Relaxed point defects in TaNbO4 (C2/m)

Each is one defect in a periodic cell, named by the atoms that it adds and removes. Nearby atoms may have rearranged, and its site needn't be the most stable one. Unless it was free, the lattice is the bulk crystal's, which may come from another functional.

One interstitial H atom (HNb12O48Ta12, charge +1), loosely relaxed in r2SCAN:
73
Lattice="4.0499 -5.8076 6.3354 4.0499 5.8076 6.3354 -9.1403 -5.8076 6.4365" pbc="T T T"
O -2.664 -1.886 2.121
O 0.014 -0.064 2.109
Nb -0.484 0.045 4.224
O 1.859 0.01 4.18
O -2.571 -3.866 4.277
O 0.113 -1.888 4.272
Ta 2.173 -1.935 4.639
Ta -4.429 -3.876 4.703
Ta 2.217 1.945 4.681
O -0.749 -3.861 6.269
O -0.676 0.006 6.3
O 2.176 -5.801 6.429
O 2.189 -1.925 6.42
O -4.425 -3.876 6.483
O 2.248 1.952 6.46
Ta -0.719 -3.864 8.047
Ta -7.262 -5.818 8.127
Ta -0.674 0.002 8.091
O 1.292 -3.858 8.309
O 1.356 -0.005 8.449
O -5.259 -5.81 8.513
O -0.361 -5.798 8.548
Nb 1.983 -5.761 8.506
O -2.559 -3.876 8.487
O 4.064 -1.951 8.458
O -5.258 -1.938 8.514
Nb 2.002 -1.938 8.525
O -2.532 0.005 8.487
Nb 2.002 1.945 8.543
O 4.069 1.935 8.451
O -6.978 -7.745 8.628
Nb -4.593 -7.745 8.589
O -6.995 -3.884 8.627
Nb -4.606 -3.873 8.595
O -0.383 -1.935 8.556
O -0.355 1.942 8.569
H 2.768 -4.469 9.537
O -0.667 -7.746 10.537
O -0.646 -3.885 10.535
Nb 3.545 -1.94 10.537
O 5.932 -1.934 10.508
O -0.665 -0.004 10.529
Nb 3.546 1.943 10.52
O 5.903 1.941 10.495
Nb -3.05 -7.747 10.575
O 1.483 -5.874 10.622
O -2.386 -5.813 10.65
Nb -3.037 -3.876 10.57
O -2.384 -1.941 10.65
O 1.483 -1.945 10.605
Nb -3.045 -0.003 10.57
O 4.192 -0.007 10.616
O -2.391 -9.682 10.655
O -5.115 -7.739 10.669
O -5.083 -3.87 10.678
O 4.257 -3.859 10.75
Ta -0.381 -5.818 11.037
Ta -0.375 -1.943 11.033
Ta 6.222 0.003 10.973
O 3.359 -1.931 12.643
O -3.238 -7.747 12.686
O -3.218 -3.88 12.681
O -3.226 -0.016 12.684
O -0.37 -5.816 12.816
O -0.356 -1.936 12.814
Ta 3.374 -1.936 14.425
Ta -3.218 -7.751 14.466
Ta -3.214 -3.878 14.462
O -1.203 -3.872 14.846
O 1.522 -1.939 14.83
Nb -0.548 -5.809 14.93
O -2.928 -5.812 14.97
O -1.061 -5.795 17.013

One interstitial H atom (HNb12O48Ta12, charge -1), loosely relaxed in r2SCAN:
73
Lattice="4.0499 -5.8076 6.3354 4.0499 5.8076 6.3354 -9.1403 -5.8076 6.4365" pbc="T T T"
O 0.013 0.009 2.073
O 0.204 -1.971 4.147
O 1.881 -0.007 4.134
Nb -0.474 -0.035 4.16
O -2.538 -3.868 4.339
Ta 2.178 -1.946 4.638
Ta -4.411 -3.864 4.701
Ta 2.156 1.931 4.654
O -0.548 -0.421 6.198
O -0.648 -3.831 6.311
O 2.181 -5.805 6.428
O 2.174 -1.938 6.42
O 2.152 1.934 6.439
O -4.419 -3.843 6.496
Ta -0.783 0.207 7.875
Ta -7.262 -5.813 8.125
Ta -0.664 -3.815 8.101
O 4.039 -1.933 8.426
O 1.247 0.045 8.416
O 4.064 1.901 8.434
O -5.245 -5.814 8.493
Nb 1.995 -5.796 8.541
O -2.536 -3.883 8.493
O 1.358 -3.854 8.468
O -5.269 -1.943 8.514
Nb 1.939 -1.883 8.537
O -2.538 -0.127 8.524
O 1.369 3.882 8.458
O -6.962 -7.754 8.585
Nb -4.585 -7.755 8.566
O -0.367 -5.802 8.596
O -6.982 -3.877 8.622
Nb -4.599 -3.875 8.595
O -0.4 -1.938 8.637
Nb 1.988 1.933 8.577
O -0.293 2.012 8.743
O -0.679 -3.874 10.547
Nb 3.532 -1.929 10.504
O 5.913 -1.949 10.484
Nb 3.567 1.921 10.531
O 5.947 1.922 10.481
O -5.109 -7.748 10.647
Nb -3.04 -7.747 10.559
O -0.677 -7.727 10.588
O 1.503 -5.806 10.633
Nb -3.051 -3.886 10.57
O 4.183 -3.881 10.614
O 1.487 -1.902 10.637
Nb -3.039 -0.011 10.572
O -0.697 0.016 10.627
O 4.217 -0.01 10.59
O -2.395 -9.677 10.65
O -2.393 -5.814 10.666
O -5.127 -3.88 10.68
O -2.421 -1.953 10.699
Ta -0.357 -5.799 11.038
Ta -0.385 -1.912 10.998
Ta 6.228 -0.012 10.981
O 3.422 -1.842 12.619
O -3.248 -7.752 12.679
O -3.243 -3.905 12.682
O -3.223 0.015 12.679
O -0.36 -5.807 12.824
O -0.363 -1.949 12.793
H 2.455 -4.322 13.31
Ta 3.388 -1.921 14.403
Ta -3.24 -7.752 14.462
Ta -3.218 -3.886 14.464
O -1.197 -3.887 14.831
O 1.534 -1.921 14.82
Nb -0.539 -5.827 14.934
O -2.924 -5.82 14.959
O -1.059 -5.812 17.017

One interstitial Li atom (LiNb24O96Ta24, charge +1), relaxed in r2SCAN:
145
Lattice="13.1902 0 -0.1011 2.5452 11.6151 -6.3859 -2.5452 11.6151 6.3859" pbc="T T T"
O 13.866 11.615 -6.402
Ta 11.005 9.677 -4.755
Ta 11.004 13.551 -4.753
Ta 4.399 11.573 -4.648
O 13.017 9.679 -4.371
O 9.137 13.549 -4.365
O 13.014 13.551 -4.37
O 11.306 7.743 -4.265
Nb 13.688 7.746 -4.3
O 9.148 9.674 -4.343
O 2.539 11.599 -4.303
O 6.421 11.612 -4.311
O 11.302 11.615 -4.261
Nb 13.677 11.616 -4.297
O 4.722 13.551 -4.312
O 11.302 15.486 -4.261
Nb 13.677 15.486 -4.297
O 4.713 9.658 -4.217
Nb 7.095 9.673 -4.246
Nb 7.09 13.551 -4.243
Nb 8.635 5.81 -2.255
O 11.016 5.809 -2.294
Nb 8.631 9.678 -2.258
O 11.011 9.68 -2.293
O 4.423 11.619 -2.274
Nb 8.634 13.551 -2.263
O 11.006 13.551 -2.301
O 4.423 15.483 -2.274
Nb 8.631 17.424 -2.258
O 11.011 17.422 -2.293
O 9.308 3.876 -2.186
O 13.176 3.887 -2.21
O 6.577 5.807 -2.159
O 4.42 7.742 -2.234
O 9.3 7.744 -2.182
O 13.171 7.749 -2.216
Nb 2.036 7.754 -2.211
O 6.572 9.678 -2.163
Nb 2.03 11.617 -2.209
O 9.296 11.615 -2.187
O 13.167 11.62 -2.21
O 2.719 13.551 -2.158
O 6.568 13.552 -2.176
Nb 2.03 15.485 -2.209
O 9.296 15.487 -2.187
O 13.167 15.484 -2.211
O 6.572 17.427 -2.163
O 9.301 19.358 -2.182
O 13.171 19.356 -2.216
O 2.703 5.819 -2.123
O 2.709 9.689 -2.137
O 2.709 17.413 -2.138
Ta 11.313 3.876 -1.801
Ta 11.313 7.745 -1.801
Ta 11.307 11.615 -1.803
Ta 11.307 15.487 -1.803
Ta 11.313 19.358 -1.801
Ta 4.723 5.808 -1.748
Ta 4.719 9.672 -1.743
Ta 4.717 13.551 -1.737
Ta 4.719 17.431 -1.743
O 8.476 1.936 -0.152
O 8.448 5.807 -0.154
O 8.444 9.681 -0.156
O 8.451 13.551 -0.159
O 8.444 17.422 -0.156
O 8.449 21.295 -0.154
Li 2.547 1.936 -0.126
O 1.88 3.784 -0.073
O 1.853 7.761 -0.108
O 1.858 11.637 -0.106
O 1.857 15.466 -0.106
O 1.853 19.341 -0.108
O 4.585 1.936 -0.016
O 11.321 3.872 -0.016
O 4.732 5.796 0.035
O 11.329 7.741 -0.017
O 4.731 9.693 0.039
O 11.321 11.619 -0.018
O 4.739 13.55 0.042
O 11.321 15.482 -0.018
O 4.731 17.408 0.039
O 11.329 19.36 -0.017
O 4.732 21.306 0.036
Ta 8.46 5.809 1.63
Ta 8.46 9.678 1.628
Ta 8.47 13.551 1.626
Ta 8.461 17.424 1.628
Ta 1.854 3.913 1.738
Ta 1.868 7.764 1.675
Ta 1.87 11.614 1.678
Ta 1.87 15.488 1.678
Ta 1.868 19.338 1.675
O 6.603 5.811 2.043
O 10.472 5.808 2.014
O 6.604 9.679 2.044
O 10.474 9.676 2.006
O 6.611 13.55 2.046
O 10.479 13.551 2.019
O 6.604 17.421 2.045
O 10.474 17.426 2.006
O -0.006 3.885 2.083
O 3.876 3.875 2.075
Nb 4.55 5.813 2.14
O 0.013 7.746 2.093
O 3.882 7.75 2.063
O 8.761 7.744 2.121
Nb 11.143 7.741 2.086
Nb 4.55 9.683 2.143
O 0.011 11.611 2.092
O 3.88 11.624 2.074
O 8.765 11.616 2.122
Nb 11.137 11.609 2.082
Nb 4.561 13.55 2.147
O 0.012 15.489 2.092
O 3.88 15.478 2.074
O 8.765 15.486 2.122
Nb 11.138 15.493 2.081
Nb 4.551 17.418 2.143
O 0.013 19.354 2.093
O 3.882 19.352 2.063
O 2.167 5.829 2.169
O 2.168 9.688 2.174
O 2.164 13.551 2.214
O 2.168 17.414 2.174
Nb 6.089 9.678 4.131
O 8.471 9.679 4.092
O 1.865 11.615 4.125
Nb 6.111 13.551 4.133
O 8.48 13.551 4.093
O 1.865 15.487 4.125
Nb -0.509 7.733 4.175
O 1.875 7.745 4.152
O 4.032 9.683 4.228
Nb -0.514 11.582 4.16
O 6.763 11.611 4.2
O 10.631 11.602 4.176
Nb -0.514 15.52 4.16
O 0.158 9.667 4.263
O 0.128 13.551 4.322
O 4.065 13.552 4.269
Ta 2.178 9.679 4.638
Ta 8.768 11.612 4.585
Ta 2.208 13.551 4.562
O -0.665 11.703 6.313

One interstitial Cl atom (ClNb12O48Ta12, charge -1), loosely relaxed in r2SCAN:
73
Lattice="4.0499 -5.8076 6.3354 4.0499 5.8076 6.3354 -9.1403 -5.8076 6.4365" pbc="T T T"
O 0.012 -0.026 2.128
O -2.694 -1.944 2.154
Nb -0.512 0 4.208
O 1.865 -0.007 4.195
O 0.142 -1.946 4.308
Ta 2.171 -1.944 4.662
Ta 2.177 1.929 4.663
Ta -4.386 -3.841 4.839
Cl -3.12 -1.941 6.19
O -0.674 -3.92 6.312
O -0.675 0.029 6.314
O 2.188 -5.834 6.444
O 2.196 -1.942 6.444
O 2.188 1.949 6.445
O -4.552 -4.331 6.556
Ta -7.276 -5.822 8.148
Ta -0.675 -3.898 8.103
Ta -0.675 0.008 8.103
O 1.361 -3.868 8.424
O 1.36 -0.019 8.425
O -0.353 -5.819 8.521
O -2.539 -3.941 8.496
O -5.243 -1.944 8.537
O 4.076 -1.947 8.451
O -2.538 0.05 8.5
O -0.352 1.929 8.524
O 4.064 1.937 8.462
Nb -4.612 -7.752 8.608
O -5.294 -5.838 8.632
Nb 1.992 -5.806 8.556
O -6.971 -3.881 8.647
Nb -4.601 -3.909 8.626
O -0.378 -1.944 8.572
Nb 2 -1.944 8.552
Nb 1.994 1.92 8.558
O -6.998 -7.753 8.656
O -0.74 -7.754 10.407
O -0.665 -3.89 10.505
Nb 3.549 -1.946 10.539
O 5.93 -1.945 10.502
O -0.665 0.001 10.507
Nb 3.536 1.917 10.542
O 5.914 1.925 10.532
Nb -3.022 -7.752 10.558
O 1.469 -5.66 10.59
Nb -3.021 -3.899 10.581
O 4.21 -3.878 10.615
O -2.404 -1.945 10.64
O 1.481 -1.941 10.631
Nb -3.022 0.008 10.583
O 4.21 -0.014 10.616
O 1.469 1.778 10.591
O -2.345 -9.676 10.692
O -5.106 -7.749 10.706
O -2.342 -5.828 10.692
O -5.1 -3.867 10.707
Ta -0.386 -1.946 11.025
Ta 6.226 -0.01 10.998
Ta -0.333 -5.862 11.176
O 3.372 -1.949 12.642
O -3.181 -7.753 12.695
O -3.225 -3.868 12.698
O -3.226 -0.025 12.7
O -0.406 -1.945 12.813
O -0.506 -5.364 12.891
Ta 3.37 -1.945 14.44
Ta -3.204 -7.753 14.482
Ta -3.224 -3.878 14.482
O 1.493 -1.947 14.797
O -2.921 -5.816 14.984
Nb -0.551 -5.786 14.963
O -1.244 -3.859 14.967
O -1.049 -5.825 17.044

One interstitial Cl atom (ClNb12O48Ta12, atomic moments summing to 0.9 μB), loosely relaxed in r2SCAN:
73
Lattice="4.0499 -5.8076 6.3354 4.0499 5.8076 6.3354 -9.1403 -5.8076 6.4365" pbc="T T T"
O 0 -0.19 2.16
Nb -0.49 -0.018 4.208
O 1.828 0.006 4.216
O -2.585 -3.868 4.288
O 0.126 -1.944 4.324
Ta 2.174 -1.92 4.625
Ta 2.173 1.937 4.628
Ta -4.447 -3.871 4.7
O -0.687 -3.873 6.303
O -0.691 0.028 6.3
O 2.165 -5.841 6.415
O 2.165 -1.897 6.417
O 2.149 1.938 6.425
O -4.466 -3.869 6.486
Ta -7.324 -5.761 8.002
Ta -0.68 -3.872 8.085
Ta -0.693 0.005 8.084
O 4.055 1.932 8.449
O -5.318 -5.792 8.481
O -0.36 -5.807 8.54
Nb 1.995 -5.823 8.501
O -2.536 -3.873 8.473
O 1.401 -3.87 8.47
O -5.318 -1.949 8.483
O -0.359 -1.936 8.541
Nb 1.996 -1.917 8.502
O 4.051 -1.751 8.498
O -2.555 0.003 8.462
O 1.336 -0.001 8.455
Nb 1.991 1.937 8.536
O 1.336 3.875 8.455
Nb -4.631 -7.723 8.589
Nb -4.624 -3.871 8.618
O -0.385 1.936 8.573
O -6.994 -7.729 8.665
O -6.916 -3.871 8.761
Nb -3.045 -7.714 10.546
O -0.673 -7.742 10.523
O -2.346 -5.784 10.547
O -0.619 -3.871 10.522
O 4.133 -3.872 10.527
O -2.346 -1.96 10.55
Nb 3.559 -1.92 10.545
Nb -3.045 -0.031 10.544
O -0.673 -0.002 10.523
Nb 3.536 1.935 10.524
O 5.914 1.936 10.502
O -2.407 -9.68 10.642
O 1.496 -5.812 10.597
Nb -3.042 -3.872 10.573
O 1.496 -1.925 10.597
O 5.878 -1.941 10.557
O -5.107 -7.679 10.675
O -5.1 -3.87 10.714
O 4.175 0.007 10.66
Ta -0.369 -5.805 11.025
Ta -0.369 -1.937 11.026
Ta 6.224 -0.014 10.959
O -3.095 -7.316 12.621
O 3.356 -1.968 12.637
O -3.09 -0.423 12.621
O -3.203 -3.872 12.694
O -0.372 -5.795 12.807
O -0.372 -1.945 12.808
Cl -4.575 -9.679 13.02
Ta -3.273 -7.788 14.338
Ta 3.355 -1.941 14.42
Ta -3.218 -3.871 14.482
O 1.495 -1.946 14.799
Nb -0.581 -5.826 14.923
O -1.202 -3.871 14.869
O -2.944 -5.822 15.001
O -1.057 -5.867 17.009

One interstitial C atom (CNb12O48Ta12, charge +2), loosely relaxed in r2SCAN:
73
Lattice="4.0499 -5.8076 6.3354 4.0499 5.8076 6.3354 -9.1403 -5.8076 6.4365" pbc="T T T"
O -0.021 0.068 2.121
O -2.607 -1.908 2.161
Nb -0.5 -3.846 4.236
O 0.073 -1.897 4.205
O 1.884 0.042 4.15
Nb -0.492 0.062 4.2
O -2.536 -3.85 4.255
Ta -4.431 -3.875 4.632
Ta 2.157 -1.909 4.622
Ta 2.227 1.968 4.611
O -0.723 -3.867 6.293
O -0.64 0.012 6.304
O 2.143 -5.789 6.404
O -4.532 -3.923 6.402
O 2.144 -1.888 6.407
O 2.272 1.954 6.393
Ta -7.306 -5.787 8.105
Ta -0.81 -3.849 8.092
Ta -0.656 -0.001 8.091
O -5.296 -5.781 8.447
O -2.714 -4.66 8.406
O 1.273 -3.838 8.358
C -2.731 -3.161 8.43
O -5.328 -1.895 8.436
O -2.508 -7.731 8.503
Nb 1.968 -5.734 8.518
Nb -4.685 -3.832 8.466
Nb 1.962 -1.952 8.518
O 4.018 -1.969 8.466
O -2.504 -0.002 8.508
O 1.463 0.02 8.509
Nb 2.019 1.961 8.478
O 4.051 1.974 8.455
O -7.017 -7.721 8.608
Nb -4.58 -7.721 8.561
O -0.343 -5.809 8.593
O -7.015 -3.841 8.608
O -0.303 -1.893 8.585
O -0.32 1.95 8.558
O -0.635 -7.734 10.525
Nb -2.987 -3.908 10.486
O -0.689 -3.874 10.492
Nb 3.553 -1.939 10.55
O 5.908 -1.915 10.491
O -0.628 -0.003 10.509
O 4.101 0.013 10.524
O 5.87 1.962 10.518
O -5.139 -7.726 10.638
Nb -3.068 -7.743 10.564
O 1.512 -5.74 10.606
O -5.04 -3.754 10.571
O 1.504 -1.972 10.604
Nb -3.068 -0.003 10.572
O 4.252 -3.838 10.699
O -2.384 -5.815 10.833
O -2.39 -1.922 10.833
Ta -0.35 -5.807 11.035
Ta -0.377 -1.932 11.033
Ta 6.209 0.028 10.955
O -3.2 -3.811 12.635
O 3.403 -1.901 12.645
O -3.317 -7.774 12.656
O -3.307 0.06 12.665
O -0.27 -5.772 12.812
O -0.286 -1.937 12.812
Ta -3.272 -7.708 14.431
Ta -3.217 -3.84 14.409
Ta 3.394 -1.904 14.432
O -1.218 -3.854 14.821
O -2.995 -5.773 14.923
Nb -0.522 -5.793 14.892
O 1.656 -3.869 16.937
O -1.092 -5.785 16.972

One interstitial C atom (CNb12O48Ta12, charge +4), loosely relaxed in r2SCAN:
73
Lattice="4.0499 -5.8076 6.3354 4.0499 5.8076 6.3354 -9.1403 -5.8076 6.4365" pbc="T T T"
O -2.639 -1.844 2.052
O 0.073 -0.255 2.126
Nb -0.476 -0.047 4.223
O 1.905 -0.007 4.154
O 0.143 -1.934 4.291
Ta 2.223 -1.953 4.614
Ta 2.264 1.942 4.58
Ta -4.43 -3.874 4.655
O -0.89 -3.868 6.192
O -0.673 0.068 6.266
O 2.274 -5.75 6.384
O -4.435 -3.877 6.44
O 2.254 -2.005 6.394
O 2.15 1.946 6.357
Ta -0.796 -3.875 7.966
Ta -7.234 -5.838 8.101
Ta -0.614 -0.013 8.06
O 1.148 -3.891 8.173
O -5.281 -1.929 8.424
O 1.423 -0.081 8.388
O 4.087 1.943 8.393
O -5.172 -5.806 8.549
O -0.455 -5.799 8.497
Nb 2.089 -5.665 8.459
Nb -4.63 -3.848 8.537
O -2.62 -3.814 8.502
Nb 2.063 -2.091 8.475
O -0.372 -1.955 8.508
O 4.081 -1.665 8.458
O -2.497 -0.039 8.479
O -0.349 1.934 8.538
Nb 2.001 1.938 8.455
O -6.895 -7.754 8.587
O -7.01 -3.872 8.571
C 3.152 -3.878 9.382
O 4.24 -3.87 10.317
O 5.961 1.939 10.435
O -0.69 -7.746 10.503
O 1.481 -5.875 10.548
O -0.661 -3.874 10.526
Nb 3.58 -1.875 10.549
O 5.904 -1.928 10.48
O -0.66 0.002 10.499
O 1.467 1.947 10.516
Nb 3.515 1.941 10.479
O -5.06 -7.748 10.609
Nb -3.017 -7.741 10.581
O -2.464 -5.803 10.557
Nb -3.015 -3.848 10.583
O 1.511 -1.858 10.564
Nb -3.009 -0.027 10.55
O 4.179 0.012 10.625
O -5.055 -3.834 10.672
O -2.345 -1.938 10.684
Ta 6.279 0.014 10.936
Ta -0.359 -5.807 10.967
Ta -0.326 -1.934 10.989
O -3.25 -7.729 12.645
O 3.387 -2.018 12.597
O -3.151 -3.885 12.668
O -3.185 -0.013 12.659
O -0.351 -5.825 12.75
O -0.3 -1.905 12.772
Ta -3.231 -7.716 14.422
Ta 3.428 -1.934 14.388
Ta -3.197 -3.875 14.45
Nb -0.511 -5.82 14.848
O 1.534 -1.957 14.815
Nb -0.504 -1.942 14.829
O -2.876 -5.796 14.931
O -1.078 -3.871 14.854
O -1.019 -5.831 16.943
O 1.604 -3.875 16.906

One interstitial C atom (CNb12O48Ta12), loosely relaxed in r2SCAN:
73
Lattice="4.0499 -5.8076 6.3354 4.0499 5.8076 6.3354 -9.1403 -5.8076 6.4365" pbc="T T T"
O 0.022 -0.296 2.085
O 1.863 0.057 4.129
Nb -0.452 0.245 4.19
O 0.124 -1.88 4.276
Ta -4.436 -3.871 4.641
Ta 2.136 -1.919 4.573
Ta 2.271 1.937 4.758
O 0.348 1.938 5.146
O -0.966 -3.875 6.198
O -0.717 -0.101 6.264
O -4.444 -3.869 6.423
O 2.243 -1.914 6.36
O 2.645 1.942 6.491
O 1.154 -3.872 7.897
Ta -0.812 -3.872 7.967
Ta -0.604 -0.021 8.039
Ta -7.296 -5.821 8.081
O -5.275 -5.807 8.435
Nb 2.047 -5.601 8.425
O -2.632 -3.877 8.437
Nb 2.046 -2.142 8.426
O -5.273 -1.935 8.435
O 4.074 -1.647 8.419
O 1.431 -0.075 8.375
O 1.431 3.948 8.376
Nb -4.559 -7.729 8.53
O -0.376 -5.777 8.523
O -7.073 -3.871 8.523
Nb -4.642 -3.871 8.541
O -0.376 -1.966 8.523
O -2.476 -0.003 8.471
O -0.311 1.937 8.485
Nb 2.068 1.937 8.49
O 4.144 1.934 8.489
O -6.93 -7.748 8.586
C 3.099 -3.872 9.367
Nb -3.048 -7.731 10.521
O -0.651 -7.74 10.488
O 1.515 -5.87 10.504
Nb -3.046 -3.873 10.517
O -0.612 -3.872 10.471
Nb 3.598 -2.18 10.525
O 5.914 -1.991 10.464
O 1.517 -1.868 10.504
Nb -3.048 -0.016 10.522
O -0.65 -0.004 10.488
O 1.46 1.939 10.528
Nb 3.535 1.936 10.504
O 5.924 1.936 10.481
O -5.128 -7.717 10.585
O -2.363 -5.793 10.623
O -5.06 -3.867 10.604
O -2.362 -1.954 10.622
O 4.173 -0.056 10.609
Ta 6.186 -0.015 10.908
Ta -0.337 -5.815 10.958
Ta -0.336 -1.927 10.959
O -3.266 -7.721 12.632
O -3.211 -3.873 12.637
O 3.33 -1.835 12.6
O -3.269 -0.029 12.633
O -0.291 -5.814 12.742
O -0.291 -1.923 12.742
O 6.294 -0.017 12.695
Ta -3.243 -7.729 14.415
Ta -3.168 -3.871 14.419
Ta 3.446 -1.915 14.374
O -1.149 -3.87 14.776
O 1.574 -1.938 14.807
O -2.88 -5.801 14.919
Nb -0.509 -5.818 14.865
O -1.078 -5.827 16.919
O 1.649 -3.873 16.948

One interstitial C atom (CNb12O48Ta12, charge +1, atomic moments summing to 0.9 μB), loosely relaxed in r2SCAN:
73
Lattice="4.0499 -5.8076 6.3354 4.0499 5.8076 6.3354 -9.1403 -5.8076 6.4365" pbc="T T T"
O -2.656 -1.924 2.129
O -0.012 0.037 2.108
O 1.89 0.042 4.144
Nb -0.489 -3.845 4.224
O 0.123 -1.91 4.239
Nb -0.5 0.046 4.185
O -2.546 -3.852 4.261
Ta -4.435 -3.875 4.621
Ta 2.166 -1.906 4.637
Ta 2.202 1.969 4.605
O -0.698 -3.866 6.301
O -0.655 0.011 6.295
O 2.16 -5.789 6.415
O -4.536 -3.922 6.395
O 2.163 -1.889 6.419
O 2.247 1.959 6.389
Ta -7.304 -5.788 8.103
Ta -0.791 -3.849 8.098
Ta -0.658 -0.005 8.079
O -5.29 -5.778 8.445
O -2.708 -4.664 8.402
O 1.288 -3.839 8.421
C -2.721 -3.167 8.426
O -5.32 -1.899 8.44
O 4.029 -1.932 8.45
O -2.517 -7.729 8.499
Nb 1.975 -5.749 8.533
Nb -4.682 -3.83 8.462
Nb 1.971 -1.939 8.536
O -2.511 -0.004 8.503
O 1.408 0.039 8.477
Nb 2.01 1.962 8.494
O 4.062 1.972 8.454
O -6.995 -7.723 8.606
Nb -4.583 -7.718 8.567
O -0.349 -5.809 8.6
O -7.017 -3.84 8.594
O -0.307 -1.894 8.592
O -0.347 1.951 8.562
O -0.657 -7.737 10.526
Nb -2.994 -3.908 10.484
O -0.693 -3.875 10.504
Nb 3.541 -1.926 10.53
O 5.917 -1.915 10.482
O -0.655 -0.002 10.51
O 5.899 1.963 10.517
O -5.128 -7.717 10.643
Nb -3.062 -7.74 10.559
O 1.502 -5.767 10.622
O -5.054 -3.765 10.565
O 4.236 -3.84 10.637
O 1.491 -1.945 10.623
Nb -3.063 -0.006 10.565
O 4.158 0.026 10.559
O -2.392 -5.81 10.831
O -2.401 -1.93 10.831
Ta -0.352 -5.808 11.036
Ta -0.379 -1.931 11.034
Ta 6.214 0.026 10.969
O -3.2 -3.813 12.639
O 3.384 -1.901 12.634
O -3.305 -7.767 12.653
O -3.296 0.056 12.661
O -0.285 -5.775 12.816
O -0.301 -1.932 12.815
Ta -3.269 -7.705 14.43
Ta -3.212 -3.839 14.416
Ta 3.388 -1.901 14.418
O -1.207 -3.851 14.827
O -2.965 -5.769 14.921
Nb -0.526 -5.793 14.899
O 1.644 -3.867 16.935
O -1.083 -5.79 16.976

One interstitial C atom (CNb12O48Ta12, charge +3, atomic moments summing to 0.9 μB), loosely relaxed in r2SCAN:
73
Lattice="4.0499 -5.8076 6.3354 4.0499 5.8076 6.3354 -9.1403 -5.8076 6.4365" pbc="T T T"
O -0.022 0.054 2.128
O -2.641 -1.904 2.151
O 1.887 0.047 4.145
O 0.108 -1.885 4.219
Nb -0.486 0.041 4.218
O -2.549 -3.869 4.275
Ta -4.42 -3.874 4.627
Ta 2.163 -1.911 4.632
Ta 2.216 1.97 4.614
O -0.7 -3.86 6.297
O -0.666 0.015 6.305
O 2.169 -5.787 6.405
O -4.549 -3.913 6.397
O 2.144 -1.889 6.417
O 2.252 1.958 6.393
Ta -7.297 -5.785 8.123
Ta -0.798 -3.85 8.089
Ta -0.673 0.002 8.088
O -2.711 -4.657 8.41
O 1.321 -3.834 8.42
C -2.729 -3.159 8.446
O -5.315 -1.871 8.415
O 4.07 1.959 8.445
O -2.518 -7.724 8.498
O -5.286 -5.775 8.465
Nb 1.968 -5.761 8.502
Nb -4.683 -3.827 8.454
Nb 1.958 -1.927 8.513
O 4.01 -1.936 8.463
O -2.54 0.001 8.519
O 1.387 0.01 8.46
Nb 2.022 1.959 8.506
O -6.99 -7.719 8.608
Nb -4.581 -7.721 8.565
O -0.341 -5.808 8.597
O -7.021 -3.832 8.603
O -0.313 -1.893 8.579
O -0.354 1.945 8.573
O -0.659 -7.736 10.521
Nb -2.998 -3.921 10.494
O -0.689 -3.873 10.503
O 5.922 -1.91 10.486
O -0.66 -0.012 10.516
Nb 3.555 1.96 10.549
O 5.909 1.958 10.508
Nb -3.072 -7.752 10.563
O -5.133 -7.719 10.642
O 1.519 -5.755 10.604
O 4.215 -3.829 10.644
O -5.048 -3.738 10.562
O 1.505 -1.945 10.61
Nb 3.553 -1.913 10.555
Nb -3.045 -0.01 10.604
O 4.177 -0.002 10.576
O -2.388 -5.823 10.831
O -2.411 -1.905 10.823
Ta -0.351 -5.811 11.016
Ta -0.372 -1.935 11.031
Ta 6.225 0.034 10.96
O -3.193 -3.806 12.633
O 3.399 -1.899 12.638
O -3.319 -7.783 12.655
O -3.285 0.059 12.679
O -0.286 -5.783 12.799
O -0.303 -1.938 12.81
Ta -3.281 -7.709 14.43
Ta -3.222 -3.836 14.405
Ta 3.385 -1.91 14.425
O -1.189 -3.88 14.822
O -2.963 -5.777 14.908
Nb -0.548 -5.795 14.857
O 1.627 -3.898 16.936
O -1.055 -5.795 16.955

One interstitial Co atom (CoNb12O48Ta12, charge +3, atomic moments summing to 1.8 μB), loosely relaxed in r2SCAN:
73
Lattice="4.0499 -5.8076 6.3354 4.0499 5.8076 6.3354 -9.1403 -5.8076 6.4365" pbc="T T T"
O 0.038 0.018 2.049
O 1.912 0.02 4.105
O 0.147 -1.891 4.178
Nb -0.502 0.035 4.18
Ta 2.172 -1.932 4.581
Ta 2.257 1.937 4.648
Ta -4.404 -3.874 4.665
O -0.791 -3.866 6.19
O -0.715 -0.025 6.267
O 2.158 -5.788 6.359
O -4.409 -3.874 6.449
O 2.13 -1.946 6.361
O 2.295 1.943 6.418
Ta -0.774 -3.87 7.964
Ta -0.651 -0.002 8.046
Ta -7.23 -5.817 8.104
O 1.141 -3.875 8.349
Nb 1.966 -5.705 8.432
Nb 1.951 -2.028 8.44
O 4.051 -1.878 8.377
O 1.378 -0.034 8.411
O 4.08 1.931 8.394
O 1.384 3.918 8.414
O -5.174 -5.825 8.507
O -0.437 -5.799 8.52
Nb -4.606 -3.872 8.541
O -2.587 -3.885 8.502
O -5.189 -1.927 8.501
O -0.439 -1.944 8.517
O -2.529 0.011 8.487
O -0.362 1.936 8.539
Nb 2.014 1.941 8.481
O -6.935 -7.744 8.581
O -6.821 -3.888 8.567
Co 3.678 -3.806 8.902
O 5.956 -1.951 10.437
O 5.937 1.937 10.416
O -0.668 -7.739 10.52
O 1.492 -5.764 10.529
O 1.484 -1.981 10.54
Nb 3.542 -1.945 10.525
O -0.67 -0.009 10.518
O 4.196 -0.026 10.542
Nb 3.551 1.944 10.463
Nb -3.027 -7.755 10.587
O -5.088 -7.747 10.629
O -2.421 -5.817 10.617
Nb -3.014 -3.876 10.588
O -0.703 -3.874 10.557
O -2.421 -1.937 10.607
Nb -3.025 0.001 10.572
O 1.484 1.94 10.559
O -5.04 -3.864 10.655
O 4.272 -3.868 10.821
Ta 6.228 0.001 10.911
Ta -0.363 -5.804 10.98
Ta -0.369 -1.941 10.986
O 3.336 -1.92 12.61
O -3.193 -7.77 12.674
O -3.173 -3.883 12.665
O -3.173 -0.016 12.659
O -0.339 -5.82 12.761
O -0.344 -1.925 12.767
Ta -3.206 -3.884 14.447
Ta 3.4 -1.932 14.389
Ta -3.211 -7.767 14.456
O -1.14 -3.878 14.832
O 1.523 -1.957 14.833
O -2.89 -5.822 14.919
Nb -0.531 -5.808 14.853
Nb -0.526 -1.949 14.861
O 1.636 -3.877 16.942
O -1.034 -5.802 16.96
